Relaxed structures from a DFT study of interstitial Mo at the Frank partial of interstitial type in Si (Fd-3m)

They can include metastable forms and reference structures, such as a clean host or a free molecule. Learned potentials proposed many of the starting structures, and made any amorphous part.

The defect in the dipole's cell (MoSi624, charge -1, net moment 1 μB), relaxed in r2SCAN:
625
Lattice="20.0514 -20.3168 -0.0005 20.2121 20.3168 -0.0013 0 0 15.3992" pbc="T T T"
Si 25.352 -12.41 0.016
Si 25.366 -10.071 0.048
Si 18.646 -9.757 0.019
Si 14.127 -9.13 0.009
Si 20.893 -9.02 0.035
Si 14.143 -6.745 0.044
Si 23.346 5.916 0.045
Si 25.566 6.832 -0.001
Si 18.807 9.02 0.031
Si 21.055 9.771 0.009
Si 14.334 12.398 0.021
Si 27.652 -9.553 0.088
Si 27.647 -7.178 0.093
Si 20.915 -6.671 0.069
Si 29.925 -6.657 0.074
Si 23.191 -5.999 0.083
Si 16.377 -5.884 0.064
Si 29.955 -4.296 0.062
Si 23.232 -3.629 0.117
Si 16.391 -3.507 0.111
Si 25.513 -2.944 0.127
Si 11.803 -2.8 0.118
Si 18.669 -2.733 0.115
Si 21.052 2.751 0.102
Si 27.972 2.918 0.116
Si 23.331 3.529 0.087
Si 16.463 3.603 0.126
Si 16.506 5.979 0.088
Si 9.781 6.55 0.123
Si 18.786 6.668 0.065
Si 12.049 7.125 0.107
Si 12.046 9.502 0.086
Si 14.326 10.052 0.052
Si 25.418 -0.535 0.205
Si 18.721 -0.362 0.175
Si 27.647 0.178 0.233
Si 20.995 0.377 0.166
Si 14.175 2.892 0.157
Si 9.758 4.156 0.171
Si 14.18 0.475 0.272
Si 11.917 -0.29 0.424
Si 8.286 -1.332 1.476
Si 5.997 -1.132 1.604
Si 33.64 -1.129 1.704
Si 5.939 1.128 1.662
Si 33.694 1.132 1.677
Si 22.06 18.352 1.745
Si 19.718 -19.145 1.774
Si 6.384 -4.756 1.844
Si 8.504 -3.624 1.843
Si 35.772 -1.939 1.771
Si 31.468 1.523 1.827
Si 3.827 1.953 1.752
Si 37.782 1.986 1.769
Si 22.122 16.01 1.84
Si 19.909 19.16 1.772
Si 24.111 -16.066 1.877
Si 17.55 -15.988 1.857
Si 19.747 -15.203 1.868
Si 26.44 -13.262 1.941
Si 13.109 -13.125 1.882
Si 19.748 -12.872 1.905
Si 15.286 -12.184 1.9
Si 21.983 -12.152 1.921
Si 15.287 -9.833 1.932
Si 10.815 -9.532 1.896
Si 17.513 -8.998 1.948
Si 10.865 -7.164 1.889
Si 33.315 -4.726 1.906
Si 35.61 -4.246 1.879
Mo 29.089 1.081 1.938
Si 26.719 3.741 1.948
Si 31.233 3.832 1.907
Si 6.357 4.732 1.9
Si 33.356 4.878 1.86
Si 26.72 6.142 1.923
Si 28.853 7.278 1.893
Si 22.207 9.033 1.936
Si 28.897 9.64 1.888
Si 24.435 9.895 1.915
Si 17.705 12.155 1.919
Si 24.437 12.253 1.885
Si 19.939 12.885 1.897
Si 26.618 13.236 1.867
Si 13.247 13.259 1.944
Si 19.928 15.217 1.861
Si 28.742 -10.46 2.019
Si 22.006 -9.819 1.957
Si 24.283 -9.204 1.976
Si 31.006 -7.533 2.017
Si 24.304 -6.844 2.004
Si 17.528 -6.639 1.985
Si 26.587 -6.241 2.023
Si 12.984 -6.006 1.972
Si 19.789 -5.876 1.999
Si 26.625 -3.84 2.049
Si 12.975 -3.577 2.034
Si 19.824 -3.512 2.035
Si 22.112 -2.79 2.045
Si 15.236 -2.725 2.043
Si 24.506 2.754 2.004
Si 19.902 3.529 2.028
Si 19.932 5.894 1.991
Si 13.116 6.197 2.037
Si 22.196 6.669 1.969
Si 15.396 6.823 2.011
Si 8.695 7.481 2.034
Si 15.416 9.187 1.978
Si 17.69 9.818 1.954
Si 10.962 10.413 2.015
Si 28.973 -3.449 2.05
Si 22.144 -0.409 2.097
Si 24.413 0.345 2.136
Si 17.582 0.425 2.109
Si 17.611 2.801 2.052
Si 10.794 3.152 2.131
Si 13.076 3.793 2.073
Si 15.314 -0.334 2.168
Si 10.872 0.717 2.426
Si 29.04 -1.2 2.6
Si 8.815 -0.065 3.339
Si 5.015 -1.92 3.552
Si 7.137 1.596 3.583
Si 34.637 1.962 3.624
Si 20.736 -18.344 3.702
Si 32.475 -1.549 3.654
Si 2.857 -1.157 3.66
Si 36.794 -1.137 3.692
Si 30.843 0.179 3.667
Si 2.823 1.155 3.677
Si 36.787 1.179 3.693
Si 28.034 2.906 3.704
Si 18.886 18.359 3.698
Si 20.821 -16.002 3.789
Si 23.04 -15.269 3.805
Si 16.468 -15.213 3.791
Si 23.074 -12.956 3.844
Si 16.432 -12.889 3.823
Si 18.645 -12.093 3.836
Si 11.975 -10.17 3.824
Si 7.579 -7.682 3.8
Si 9.712 -6.519 3.806
Si 5.177 -4.208 3.76
Si 9.73 -4.134 3.792
Si 32.243 -3.864 3.836
Si 7.442 3.877 3.822
Si 34.51 4.26 3.781
Si 29.981 4.351 3.797
Si 30.024 6.692 3.824
Si 32.151 7.803 3.809
Si 25.593 9.196 3.848
Si 27.748 10.275 3.819
Si 21.054 12.113 3.825
Si 23.266 12.925 3.806
Si 16.612 12.959 3.842
Si 23.221 15.247 3.77
Si 16.633 15.275 3.806
Si 18.848 16.014 3.782
Si 25.354 -12.406 3.867
Si 25.371 -10.065 3.9
Si 18.65 -9.753 3.87
Si 27.657 -9.543 3.94
Si 14.13 -9.123 3.859
Si 20.898 -9.014 3.886
Si 14.145 -6.74 3.894
Si 20.925 -6.665 3.919
Si 23.203 -5.989 3.932
Si 16.379 -5.88 3.914
Si 23.348 3.525 3.928
Si 23.353 5.91 3.894
Si 16.507 5.979 3.938
Si 18.787 6.669 3.914
Si 25.58 6.806 3.873
Si 18.807 9.021 3.881
Si 12.046 9.504 3.94
Si 21.056 9.771 3.859
Si 14.326 10.052 3.902
Si 14.334 12.397 3.87
Si 27.659 -7.165 3.953
Si 29.938 -6.64 3.98
Si 29.955 -4.273 4.032
Si 23.254 -3.617 3.96
Si 16.394 -3.505 3.961
Si 25.541 -2.92 3.98
Si 11.803 -2.8 3.969
Si 18.672 -2.732 3.964
Si 25.592 -0.517 4.043
Si 18.725 -0.361 4.025
Si 21.003 0.377 4.013
Si 21.064 2.75 3.952
Si 14.175 2.893 4.007
Si 16.463 3.604 3.975
Si 9.757 4.156 4.022
Si 9.78 6.55 3.974
Si 12.047 7.127 3.958
Si 27.929 0.062 4.144
Si 14.179 0.475 4.12
Si 11.916 -0.291 4.274
Si 8.279 -1.332 5.327
Si 5.99 -1.132 5.457
Si 5.933 1.128 5.514
Si 33.692 1.171 5.55
Si 19.725 -19.145 5.628
Si 35.807 -1.939 5.626
Si 33.699 -1.094 5.581
Si 31.42 1.425 5.558
Si 3.819 1.953 5.606
Si 37.793 1.986 5.628
Si 22.057 18.352 5.595
Si 19.906 19.16 5.62
Si 24.11 -16.066 5.727
Si 17.556 -15.986 5.711
Si 19.751 -15.201 5.721
Si 13.086 -13.168 5.731
Si 10.812 -9.542 5.747
Si 10.862 -7.17 5.742
Si 6.382 -4.755 5.695
Si 35.618 -4.244 5.732
Si 8.502 -3.624 5.694
Si 26.83 3.533 5.736
Si 31.172 3.734 5.7
Si 33.304 4.822 5.709
Si 28.84 7.258 5.748
Si 28.89 9.627 5.75
Si 24.435 12.256 5.737
Si 19.939 12.885 5.747
Si 26.616 13.238 5.719
Si 19.928 15.217 5.711
Si 22.122 16.01 5.69
Si 26.44 -13.261 5.792
Si 19.753 -12.869 5.756
Si 15.269 -12.207 5.752
Si 21.988 -12.147 5.772
Si 15.277 -9.851 5.781
Si 22.012 -9.812 5.808
Si 24.289 -9.19 5.827
Si 17.506 -9.006 5.799
Si 17.526 -6.645 5.834
Si 12.982 -6.01 5.822
Si 19.789 -5.878 5.847
Si 33.325 -4.731 5.76
Si 24.537 2.728 5.834
Si 6.356 4.732 5.75
Si 19.934 5.894 5.84
Si 26.765 6.003 5.763
Si 22.199 6.666 5.816
Si 22.208 9.031 5.785
Si 15.416 9.187 5.829
Si 17.691 9.818 5.804
Si 24.433 9.898 5.767
Si 17.705 12.155 5.77
Si 13.253 13.256 5.797
Si 28.743 -10.458 5.87
Si 31.013 -7.543 5.891
Si 24.315 -6.827 5.855
Si 26.597 -6.213 5.876
Si 26.64 -3.804 5.903
Si 12.973 -3.579 5.884
Si 19.827 -3.515 5.881
Si 22.119 -2.793 5.887
Si 15.235 -2.727 5.892
Si 22.172 -0.416 5.925
Si 24.458 0.332 5.947
Si 17.613 2.8 5.9
Si 19.905 3.529 5.873
Si 13.077 3.792 5.923
Si 13.117 6.196 5.886
Si 15.397 6.823 5.861
Si 8.694 7.482 5.884
Si 10.965 10.406 5.876
Si 28.922 -3.173 5.955
Si 15.312 -0.335 6.016
Si 17.58 0.425 5.955
Si 10.795 3.151 5.981
Si 28.885 -0.738 6.239
Si 10.872 0.717 6.275
Si 8.816 -0.064 7.186
Si 30.846 0.092 7.346
Si 5.006 -1.919 7.405
Si 7.139 1.596 7.43
Si 32.519 -1.574 7.512
Si 2.845 -1.157 7.515
Si 2.815 1.155 7.534
Si 34.652 1.958 7.491
Si 20.726 -18.345 7.564
Si 20.822 -16.002 7.641
Si 16.459 -15.215 7.638
Si 5.175 -4.207 7.611
Si 9.728 -4.135 7.641
Si 36.808 -1.137 7.555
Si 36.798 1.178 7.554
Si 34.499 4.253 7.628
Si 23.219 15.248 7.622
Si 18.851 16.014 7.634
Si 18.896 18.358 7.556
Si 23.041 -15.268 7.656
Si 23.076 -12.955 7.694
Si 16.43 -12.893 7.672
Si 25.356 -12.402 7.717
Si 18.644 -12.093 7.685
Si 11.956 -10.209 7.672
Si 25.374 -10.06 7.749
Si 18.651 -9.752 7.72
Si 14.117 -9.147 7.708
Si 20.9 -9.01 7.735
Si 14.138 -6.756 7.742
Si 9.71 -6.521 7.655
Si 32.245 -3.872 7.684
Si 7.443 3.878 7.671
Si 29.962 4.2 7.655
Si 23.358 5.901 7.737
Si 29.985 6.589 7.663
Si 25.599 6.761 7.694
Si 32.121 7.746 7.658
Si 18.808 9.02 7.731
Si 25.601 9.167 7.681
Si 21.057 9.77 7.708
Si 27.744 10.273 7.671
Si 21.053 12.113 7.675
Si 14.338 12.397 7.722
Si 27.787 12.634 7.65
Si 23.264 12.926 7.658
Si 16.614 12.959 7.694
Si 16.637 15.274 7.659
Si 27.66 -9.536 7.789
Si 27.658 -7.155 7.799
Si 20.928 -6.659 7.768
Si 29.925 -6.585 7.813
Si 23.207 -5.975 7.782
Si 16.373 -5.89 7.762
Si 29.937 -4.191 7.847
Si 23.255 -3.599 7.813
Si 16.39 -3.511 7.808
Si 25.542 -2.893 7.832
Si 11.802 -2.802 7.818
Si 18.67 -2.736 7.809
Si 21.012 0.373 7.842
Si 21.073 2.747 7.791
Si 27.916 2.813 7.756
Si 23.363 3.517 7.762
Si 16.466 3.603 7.824
Si 16.508 5.979 7.787
Si 9.781 6.549 7.823
Si 18.789 6.668 7.763
Si 12.049 7.122 7.81
Si 12.048 9.498 7.794
Si 14.327 10.051 7.753
Si 25.545 -0.469 7.928
Si 18.73 -0.364 7.863
Si 14.177 2.89 7.856
Si 9.758 4.156 7.871
Si 14.178 0.473 7.968
Si 11.915 -0.292 8.122
Si 27.812 0.29 8.065
Si 8.282 -1.332 9.174
Si 5.994 -1.131 9.303
Si 31.354 1.359 9.323
Si 33.705 -1.102 9.446
Si 5.938 1.129 9.362
Si 33.644 1.16 9.384
Si 19.709 -19.145 9.492
Si 6.381 -4.754 9.545
Si 8.501 -3.624 9.543
Si 35.813 -1.938 9.489
Si 3.826 1.953 9.454
Si 37.772 1.982 9.5
Si 22.119 16.015 9.54
Si 22.047 18.356 9.453
Si 19.892 19.16 9.488
Si 24.112 -16.065 9.576
Si 17.547 -15.99 9.559
Si 19.745 -15.204 9.569
Si 26.442 -13.261 9.64
Si 13.076 -13.187 9.581
Si 19.75 -12.872 9.605
Si 15.261 -12.217 9.599
Si 21.986 -12.149 9.621
Si 15.272 -9.86 9.63
Si 10.81 -9.554 9.596
Si 17.501 -9.012 9.647
Si 10.86 -7.178 9.589
Si 33.324 -4.733 9.61
Si 35.616 -4.243 9.582
Si 31.182 3.674 9.562
Si 6.358 4.733 9.599
Si 33.3 4.803 9.562
Si 26.733 6.042 9.644
Si 28.842 7.231 9.597
Si 22.21 9.025 9.633
Si 28.89 9.609 9.593
Si 24.44 9.879 9.606
Si 17.705 12.156 9.622
Si 24.438 12.243 9.579
Si 19.938 12.886 9.598
Si 26.614 13.238 9.568
Si 13.251 13.256 9.647
Si 19.928 15.219 9.563
Si 28.744 -10.457 9.717
Si 22.01 -9.814 9.656
Si 24.286 -9.192 9.675
Si 31.005 -7.523 9.719
Si 24.309 -6.829 9.704
Si 17.521 -6.651 9.683
Si 26.59 -6.216 9.724
Si 12.98 -6.017 9.671
Si 19.783 -5.882 9.695
Si 26.627 -3.808 9.749
Si 12.972 -3.584 9.732
Si 19.817 -3.519 9.731
Si 22.104 -2.793 9.739
Si 15.234 -2.73 9.74
Si 24.485 2.741 9.713
Si 17.617 2.799 9.747
Si 19.913 3.525 9.719
Si 26.743 3.6 9.682
Si 19.937 5.89 9.687
Si 13.119 6.19 9.735
Si 22.204 6.66 9.663
Si 15.397 6.823 9.71
Si 8.696 7.483 9.732
Si 15.417 9.187 9.679
Si 17.691 9.819 9.654
Si 10.962 10.419 9.715
Si 28.906 -3.171 9.798
Si 22.125 -0.416 9.783
Si 24.387 0.342 9.815
Si 17.581 0.423 9.797
Si 10.795 3.15 9.83
Si 13.078 3.788 9.771
Si 15.313 -0.337 9.862
Si 28.826 -0.724 10.067
Si 10.873 0.716 10.124
Si 8.817 -0.065 11.035
Si 30.794 0.09 11.187
Si 5.014 -1.918 11.252
Si 7.141 1.596 11.28
Si 20.739 -18.344 11.41
Si 32.482 -1.569 11.359
Si 2.856 -1.156 11.362
Si 36.772 -1.138 11.435
Si 2.825 1.155 11.381
Si 36.732 1.176 11.413
Si 34.563 1.94 11.357
Si 18.87 18.361 11.423
Si 20.823 -16.002 11.488
Si 23.041 -15.268 11.503
Si 16.454 -15.223 11.488
Si 23.075 -12.956 11.542
Si 16.423 -12.899 11.52
Si 18.638 -12.098 11.533
Si 11.956 -10.211 11.523
Si 9.71 -6.522 11.503
Si 5.175 -4.205 11.459
Si 9.728 -4.135 11.489
Si 32.239 -3.871 11.53
Si 7.443 3.878 11.521
Si 29.965 4.181 11.507
Si 34.494 4.241 11.483
Si 29.991 6.576 11.515
Si 32.121 7.743 11.508
Si 25.593 9.182 11.541
Si 27.747 10.267 11.517
Si 21.053 12.112 11.522
Si 27.788 12.631 11.495
Si 23.264 12.926 11.498
Si 16.612 12.961 11.545
Si 23.22 15.248 11.465
Si 16.634 15.278 11.511
Si 18.848 16.016 11.486
Si 25.355 -12.405 11.565
Si 25.371 -10.064 11.597
Si 18.646 -9.758 11.568
Si 27.657 -9.542 11.637
Si 14.116 -9.149 11.557
Si 20.895 -9.016 11.583
Si 27.651 -7.163 11.644
Si 14.136 -6.758 11.592
Si 20.919 -6.665 11.617
Si 29.919 -6.597 11.65
Si 23.198 -5.985 11.631
Si 16.371 -5.892 11.612
Si 27.901 2.815 11.627
Si 23.341 3.524 11.641
Si 23.349 5.908 11.598
Si 16.508 5.978 11.636
Si 18.789 6.666 11.61
Si 25.583 6.784 11.572
Si 18.808 9.019 11.579
Si 12.048 9.495 11.631
Si 21.056 9.769 11.555
Si 14.327 10.052 11.603
Si 14.335 12.399 11.574
Si 29.932 -4.207 11.678
Si 23.238 -3.609 11.662
Si 16.387 -3.513 11.659
Si 25.521 -2.909 11.678
Si 11.803 -2.803 11.667
Si 18.665 -2.737 11.661
Si 18.71 -0.365 11.717
Si 20.98 0.375 11.701
Si 21.057 2.748 11.655
Si 14.177 2.89 11.705
Si 16.466 3.602 11.671
Si 9.758 4.155 11.721
Si 9.781 6.549 11.672
Si 12.05 7.12 11.653
Si 25.486 -0.486 11.766
Si 14.183 0.473 11.818
Si 27.73 0.274 11.87
Si 11.918 -0.292 11.971
Si 8.285 -1.331 13.023
Si 5.996 -1.132 13.154
Si 5.941 1.128 13.213
Si 19.716 -19.146 13.328
Si 33.593 -1.097 13.34
Si 33.531 1.164 13.262
Si 31.216 1.331 13.269
Si 3.829 1.953 13.304
Si 37.779 1.983 13.325
Si 22.061 18.35 13.297
Si 19.911 19.159 13.328
Si 24.111 -16.066 13.426
Si 17.553 -15.99 13.405
Si 19.748 -15.205 13.416
Si 13.077 -13.182 13.432
Si 15.261 -12.216 13.447
Si 10.812 -9.546 13.446
Si 10.861 -7.173 13.438
Si 6.383 -4.753 13.391
Si 35.609 -4.237 13.431
Si 8.503 -3.623 13.392
Si 35.729 -1.923 13.36
Si 31.176 3.671 13.423
Si 6.357 4.731 13.449
Si 33.295 4.806 13.409
Si 28.853 7.238 13.449
Si 28.895 9.614 13.441
Si 24.432 12.263 13.426
Si 19.94 12.884 13.446
Si 26.616 13.241 13.414
Si 19.928 15.217 13.411
Si 22.122 16.008 13.389
Si 26.44 -13.263 13.489
Si 19.748 -12.874 13.453
Si 21.983 -12.154 13.469
Si 15.272 -9.858 13.48
Si 22.003 -9.821 13.505
Si 24.279 -9.205 13.524
Si 17.501 -9.012 13.496
Si 31.009 -7.552 13.547
Si 17.52 -6.651 13.533
Si 12.982 -6.013 13.521
Si 19.781 -5.885 13.546
Si 33.32 -4.724 13.46
Si 19.929 5.893 13.54
Si 26.742 6.047 13.503
Si 22.192 6.669 13.518
Si 22.204 9.034 13.483
Si 15.417 9.186 13.528
Si 17.692 9.817 13.503
Si 24.426 9.909 13.453
Si 17.706 12.153 13.469
Si 13.246 13.26 13.498
Si 28.742 -10.462 13.565
Si 24.295 -6.845 13.553
Si 26.574 -6.243 13.572
Si 26.6 -3.844 13.59
Si 12.973 -3.581 13.582
Si 19.814 -3.521 13.583
Si 28.875 -3.23 13.613
Si 22.101 -2.798 13.593
Si 15.234 -2.729 13.592
Si 22.103 -0.418 13.632
Si 24.494 2.734 13.577
Si 17.608 2.8 13.6
Si 19.898 3.529 13.575
Si 26.765 3.6 13.561
Si 13.079 3.792 13.621
Si 13.118 6.195 13.584
Si 15.398 6.822 13.559
Si 8.694 7.479 13.582
Si 10.964 10.4 13.553
Si 15.312 -0.336 13.717
Si 24.356 0.333 13.66
Si 17.579 0.424 13.656
Si 10.796 3.151 13.68
Si 28.715 -0.805 13.807
Si 10.875 0.717 13.973
Si 8.819 -0.065 14.886
Si 5.017 -1.921 15.102
Si 7.144 1.596 15.131
Si 32.305 -1.514 15.242
Si 2.859 -1.158 15.211
Si 30.485 0.109 15.181
Si 2.823 1.154 15.227
Si 36.761 1.179 15.239
Si 34.603 1.961 15.153
Si 20.736 -18.344 15.252
Si 20.82 -16.003 15.338
Si 16.464 -15.216 15.333
Si 7.578 -7.678 15.343
Si 5.178 -4.209 15.309
Si 9.73 -4.133 15.339
Si 36.794 -1.137 15.255
Si 34.505 4.258 15.323
Si 23.222 15.246 15.319
Si 18.847 16.014 15.333
Si 18.886 18.359 15.254
Si 23.039 -15.27 15.354
Si 23.071 -12.959 15.392
Si 16.428 -12.893 15.368
Si 18.641 -12.097 15.381
Si 11.97 -10.181 15.373
Si 9.712 -6.518 15.353
Si 32.237 -3.85 15.378
Si 7.443 3.878 15.371
Si 30.008 4.271 15.367
Si 30.028 6.637 15.37
Si 32.143 7.785 15.358
Si 25.584 9.214 15.375
Si 27.746 10.28 15.361
Si 21.054 12.113 15.374
Si 23.266 12.925 15.355
Si 16.612 12.96 15.391
Si 16.632 15.276 15.355
